Relaxed structures from a DFT study of the aqueous oxidation of the Ge-Ge bond of GeHF2-GeH3 (a cluster model of germanium) by HO2⁻; 3 further explicit waters, multistep oxidation

They can include metastable forms and fragments. Learned potentials proposed many of the starting structures.

The reactants' complex (2 F, 2 Ge, 11 H and 5 O atoms, charge -1, singlet), relaxed in B3LYP-D4 in a continuum of water:
20
pbc="F F F"
F 2.862 0.256 -1.201
Ge 2.707 0 0.574
F 1.811 -1.564 0.529
Ge 1.283 1.738 1.537
O -1.187 -0.593 -0.634
O -0.71 -1.978 -0.65
O 0.276 0.603 -2.479
O -3.468 -0.72 -1.934
O -2.095 -0.24 1.797
H 4.12 -0.417 1.004
H 2.211 2.911 1.876
H 0.652 1.131 2.796
H 0.241 2.109 0.479
H 0.175 -1.897 -0.246
H -0.28 0.154 -1.77
H 1.185 0.544 -2.143
H -4.113 -1.077 -1.307
H -2.599 -0.687 -1.42
H -1.716 -0.364 0.867
H -1.354 0.092 2.324

The products' complex (2 F, 2 Ge, 11 H and 5 O atoms, charge -1, singlet), relaxed in B3LYP-D4 in a continuum of water:
20
pbc="F F F"
F 0.49 -2.632 1.37
Ge -0.725 -1.22 0.978
F -1.887 0.26 0.672
Ge 1.2 -2.118 -1.434
O -0.02 -1.003 -0.663
O 0.533 1.594 -1.416
O 0.056 -0.22 2.279
O -2.098 2.435 -0.861
O 1.335 2.067 1.25
H -1.928 -2.128 1.226
H 0.633 -3.545 -1.451
H 1.322 -1.54 -2.855
H 2.531 -2.02 -0.674
H 0.333 0.656 -1.181
H 0.893 1.287 1.652
H 0.753 -0.751 2.698
H -2.127 3.21 -0.28
H -0.343 2.031 -1.351
H 1.123 1.978 0.294
H -2.071 1.66 -0.251

An intermediate (2 F, 2 Ge, 11 H and 5 O atoms, charge -1, singlet), relaxed in B3LYP-D4 in a continuum of water:
20
pbc="F F F"
F -0.045 -1.66 2.714
Ge -1.089 -0.476 1.642
F -2.162 0.891 0.588
Ge -1.281 -1.986 -0.257
O 0.2 2.536 -0.588
O -1.121 2.456 -1.165
O 1.61 0.764 -2.008
O 2.292 -0.673 0.208
O 0.344 0.664 1.592
H -2.077 -0.23 2.793
H -1.04 -1.199 -1.559
H -2.692 -2.607 -0.314
H -0.246 -3.125 -0.162
H -1.583 1.839 -0.524
H 1.929 0.184 -1.268
H 2.412 1.136 -2.405
H 1.986 -1.591 0.154
H 0.732 1.914 -1.164
H 0.205 1.382 0.938
H 1.624 -0.219 0.785

An intermediate (2 F, 2 Ge, 11 H and 5 O atoms, charge -1, singlet), relaxed in B3LYP-D4 in a continuum of water:
20
pbc="F F F"
F -0.652 -1.409 -1.811
Ge -0.885 -0.425 -0.187
F -0.69 0.677 1.51
Ge -2.779 -1.632 0.742
O 0.807 -1.126 0.27
O 1.045 -1.189 1.699
O 2.489 0.862 -0.7
O 1.325 0.025 -3.164
O 0.946 2.711 0.785
H -0.836 0.902 -0.952
H -3.885 -0.624 1.1
H -2.31 -2.357 2.015
H -3.306 -2.652 -0.282
H 1.757 0.413 -2.372
H 2.027 0.077 -0.328
H 2.033 1.608 -0.251
H 0.612 -0.529 -2.786
H 0.56 -0.392 2.019
H 1.415 3.035 1.569
H 0.327 2.025 1.124
